Relaxed structures: Im-3m Na(110) on Fd-3m LaMg2(110)

9 cells of Na(110) on 2 of LaMg2(110), with [1-1-1] along [1-1-2]; the film is strained by −1.3% and −1.3% in the plane and +1.3% along its normal. The learned potential PET-MAD placed the film on the substrate, for up to three pairs of terminations. DFT then relaxed up to 6 Å on each side of the interface, with the rest of the substrate held and the rest of the film rigid, and the same atoms of each slab alone.

The interface (La16Mg32Na36), relaxed in r2SCAN+rVV10:
84
Lattice="6.1934 8.7588 0 -6.1934 8.7588 0 0 0 35.84" pbc="T T F"
Mg -0.002 3.549 6.638
Mg -0.003 12.308 6.638
La -3.102 4.404 8.099
La 3.091 4.404 8.099
Mg -4.658 9.957 8.076
Mg -1.55 9.96 8.078
Mg 1.536 9.957 8.076
Mg 4.644 9.96 8.078
La 0.004 6.64 8.187
La 0.004 15.399 8.187
Mg -3.096 7.663 9.474
Mg 3.097 7.663 9.474
Mg -0.001 3.361 9.607
Mg -0.001 12.12 9.607
La -0.003 8.706 11.009
La -0.003 17.465 11.009
Mg -1.555 5.498 11.12
Mg 1.558 5.491 11.121
La -3.101 10.977 11.099
La 3.092 10.977 11.099
Mg -1.555 14.257 11.12
Mg 1.558 14.25 11.121
Mg 0 3.285 12.625
Mg -3.097 7.664 12.625
Mg 3.097 7.664 12.625
Mg 0 12.043 12.625
Mg -4.663 9.849 14.139
Mg -1.534 9.848 14.137
La -3.095 4.39 14.188
La 3.091 4.394 14.185
La -0.002 6.572 14.214
Mg 1.536 9.854 14.154
Mg 4.655 9.856 14.153
La 0.005 15.337 14.207
Mg -3.098 7.692 15.716
Mg 3.089 7.718 15.709
Mg -0.003 12.036 15.749
Mg 0.005 3.272 15.767
La -3.097 10.931 17.038
La 3.111 10.905 17.144
La 0.007 0.026 17.216
La -0.034 8.798 17.226
Mg 1.561 14.24 17.245
Mg -1.569 14.301 17.233
Mg -1.547 5.48 17.274
Mg 1.555 5.528 17.258
Mg 3.072 7.824 18.738
Mg -3.118 7.734 18.767
Na -0.189 12.103 19.22
Na 0.272 3.289 19.392
Na -3.035 4.419 20.295
Na -0.226 6.746 20.311
Na 0.246 15.355 20.27
Na 3.129 5.096 20.438
Na -2.824 10.195 20.747
Na 4.864 9.594 20.792
Na 1.385 9.799 20.76
Na 0.34 12.303 23.02
Na -0.282 4.661 23.171
Na -3.505 6.334 23.182
Na 1.957 7.514 23.255
Na -5.126 9.797 23.366
Na -1.206 8.982 23.465
Na -0.957 15.658 23.481
Na 3.52 10.874 23.57
Na -3.049 12.646 23.573
Na 0.435 3.024 26.362
Na 2.499 5.944 26.362
Na -0.942 6.917 26.362
Na -4.383 7.89 26.362
Na 4.564 8.863 26.362
Na 1.123 9.836 26.362
Na -2.318 10.809 26.362
Na 3.187 12.756 26.362
Na -0.254 13.729 26.362
Na -0.253 4.974 29.356
Na -3.694 5.947 29.356
Na 1.811 7.894 29.356
Na -1.63 8.867 29.356
Na -5.071 9.84 29.356
Na 3.876 10.813 29.356
Na 0.435 11.787 29.356
Na -3.006 12.76 29.356
Na -0.942 15.68 29.356

The strained slab of Im-3m Na(110) alone (Na36), relaxed in r2SCAN+rVV10:
36
Lattice="6.1934 8.7588 0 -6.1934 8.7588 0 0 0 22.4" pbc="T T F"
Na 0.414 3.033 6.707
Na 2.479 5.952 6.707
Na -0.962 6.925 6.707
Na -4.403 7.899 6.707
Na 4.543 8.872 6.707
Na 1.103 9.845 6.707
Na -2.338 10.818 6.707
Na 3.167 12.765 6.707
Na -0.274 13.738 6.707
Na -0.274 4.979 9.704
Na -3.715 5.952 9.704
Na 1.791 7.899 9.704
Na -1.65 8.872 9.704
Na -5.091 9.845 9.704
Na 3.855 10.818 9.704
Na 0.414 11.791 9.704
Na -3.026 12.765 9.704
Na -0.962 15.684 9.704
Na 0.415 3.027 12.698
Na 2.48 5.947 12.698
Na -0.961 6.92 12.698
Na -4.402 7.893 12.698
Na 4.545 8.866 12.698
Na 1.104 9.84 12.698
Na -2.337 10.813 12.698
Na 3.168 12.759 12.698
Na -0.273 13.732 12.698
Na -0.272 4.978 15.693
Na -3.713 5.951 15.693
Na 1.792 7.897 15.693
Na -1.649 8.87 15.693
Na -5.09 9.844 15.693
Na 3.856 10.817 15.693
Na 0.416 11.79 15.693
Na -3.025 12.763 15.693
Na -0.961 15.683 15.693

The interface (La16Mg32Na36), relaxed in r2SCAN+rVV10:
84
Lattice="6.1934 8.7588 0 -6.1934 8.7588 0 0 0 34.56" pbc="T T F"
Mg -1.554 5.47 6.569
Mg 1.547 5.476 6.571
Mg -1.554 14.229 6.569
Mg 1.547 14.235 6.571
La -0.005 8.668 6.679
La -3.093 11.028 6.674
La 3.1 11.028 6.674
La -0.005 17.427 6.679
Mg 0.001 3.209 7.896
Mg -3.096 7.732 7.902
Mg 3.098 7.732 7.902
Mg 0.001 11.968 7.896
La -0.003 6.649 9.412
La -3.101 13.058 9.417
La 3.093 13.058 9.417
La -0.003 15.408 9.412
Mg -4.644 9.856 9.534
Mg -1.545 9.851 9.535
Mg 1.549 9.856 9.534
Mg 4.648 9.851 9.535
Mg 0 3.285 11.003
Mg -3.097 7.664 11.003
Mg 3.097 7.664 11.003
Mg 0 12.043 11.003
Mg -1.546 5.475 12.511
Mg 1.55 5.475 12.515
Mg -1.55 14.236 12.513
Mg 1.55 14.237 12.508
La 0 0.016 12.565
La 0 8.784 12.553
La -3.088 10.93 12.558
La 3.091 10.93 12.556
Mg 0.004 3.289 14.097
Mg -3.08 7.654 14.106
Mg 3.086 7.656 14.11
Mg -0.002 12.067 14.1
La -3.094 4.447 15.598
La 3.1 4.447 15.62
La 0.011 6.476 15.608
Mg -4.634 9.845 15.62
Mg -1.533 9.853 15.643
Mg 1.536 9.864 15.635
Mg 4.634 9.857 15.63
La 0.009 15.314 15.575
Mg 0.009 3.317 17.127
Mg -0.004 12.182 17.099
Mg -3.049 7.585 17.153
Mg 3.041 7.63 17.157
Na -3.124 10.658 18.612
Na -0.004 0.278 18.694
Na 0.061 8.65 18.707
Na 3.011 10.864 18.651
Na -1.463 14.595 19.121
Na -1.458 5.322 19.183
Na 1.602 14.412 19.198
Na 1.736 5.146 19.27
Na -0.304 11.665 20.255
Na 3.119 8.427 21.311
Na -2.388 7.632 21.524
Na -0.814 2.654 21.624
Na -3.585 10.948 22.148
Na 0.415 16.595 22.152
Na 2.264 12.953 22.306
Na 0.711 5.881 22.401
Na -1.71 13.822 22.468
Na 0.152 9.71 22.589
Na -0.192 1.081 25.213
Na 1.873 4 25.213
Na -1.568 4.973 25.213
Na 3.937 6.92 25.213
Na 0.496 7.893 25.213
Na -2.944 8.866 25.213
Na 2.561 10.813 25.213
Na -0.88 11.786 25.213
Na 1.185 14.706 25.213
Na -0.88 3.031 28.208
Na 1.185 5.951 28.208
Na -2.256 6.924 28.208
Na 3.249 8.87 28.208
Na -0.191 9.844 28.208
Na -3.632 10.817 28.208
Na 1.873 12.763 28.208
Na -1.568 13.736 28.208
Na 0.497 16.656 28.208

The interface (La16Mg32Na36), relaxed in r2SCAN+rVV10:
84
Lattice="6.1934 8.7588 0 -6.1934 8.7588 0 0 0 35.84" pbc="T T F"
Mg -0.003 3.425 6.777
Mg -3.094 7.51 6.773
Mg 3.099 7.51 6.773
Mg -0.003 12.184 6.777
Mg -4.651 9.845 8.223
Mg 1.542 9.845 8.223
Mg -1.553 9.851 8.227
Mg 4.64 9.851 8.227
La 3.087 4.386 8.256
La 0.006 6.554 8.255
La 3.087 13.145 8.256
La 0.006 15.313 8.255
Mg 0 3.299 9.773
Mg -3.097 7.641 9.769
Mg 3.097 7.641 9.769
Mg 0 12.057 9.773
Mg -1.548 5.475 11.303
Mg 1.55 5.472 11.303
La -0.006 8.752 11.284
La 6.188 8.752 11.284
La -3.095 10.955 11.279
La 3.098 10.955 11.279
Mg -1.548 14.234 11.303
Mg 1.55 14.23 11.303
Mg 0.008 3.287 12.858
Mg -3.092 7.66 12.852
Mg 3.088 7.662 12.856
Mg -0.005 12.046 12.853
Mg 1.538 9.85 14.347
Mg -4.63 9.86 14.349
Mg 4.643 9.855 14.325
La -3.086 4.371 14.421
La 3.087 4.386 14.446
La 0.012 6.557 14.448
Mg -1.549 9.855 14.357
La -0.009 15.334 14.419
Mg 0.034 3.233 15.99
Mg -3.093 7.697 15.955
Mg 3.066 7.711 15.982
Mg 0 12.01 15.96
La 3.132 11.016 17.209
La -0.04 17.451 17.189
La -0.033 8.724 17.297
La -3.048 10.959 17.335
Mg 1.55 14.245 17.409
Mg -1.53 5.446 17.461
Mg 1.556 5.465 17.513
Mg -1.562 14.262 17.452
Na -3.275 7.608 19.494
Na 0.183 12.158 19.479
Na 0.172 2.636 19.757
Na 2.836 8.397 19.848
Na -2.923 4.154 20.385
Na 3.186 4.559 20.44
Na -0.271 15.685 20.385
Na -0.004 6.269 20.469
Na -1.318 9.764 20.778
Na 4.942 9.854 22.808
Na -4.031 8.879 22.942
Na 1.599 10.855 22.908
Na 0.854 3.964 23.23
Na 3.032 6.874 23.222
Na 0.32 14.499 23.333
Na -2.427 5.179 23.414
Na -1.887 11.824 23.412
Na -0.357 7.954 23.456
Na -1.833 3.038 26.208
Na 0.232 5.957 26.208
Na -3.209 6.931 26.208
Na 2.296 8.877 26.208
Na -1.145 9.85 26.208
Na -4.586 10.823 26.208
Na 0.92 12.77 26.208
Na -2.521 13.743 26.208
Na -0.457 16.663 26.208
Na 0.92 4.015 29.203
Na -2.521 4.988 29.203
Na 2.984 6.935 29.203
Na -0.456 7.908 29.203
Na -3.897 8.881 29.203
Na 5.049 9.854 29.203
Na 1.608 10.828 29.203
Na -1.833 11.801 29.203
Na 0.232 14.72 29.203
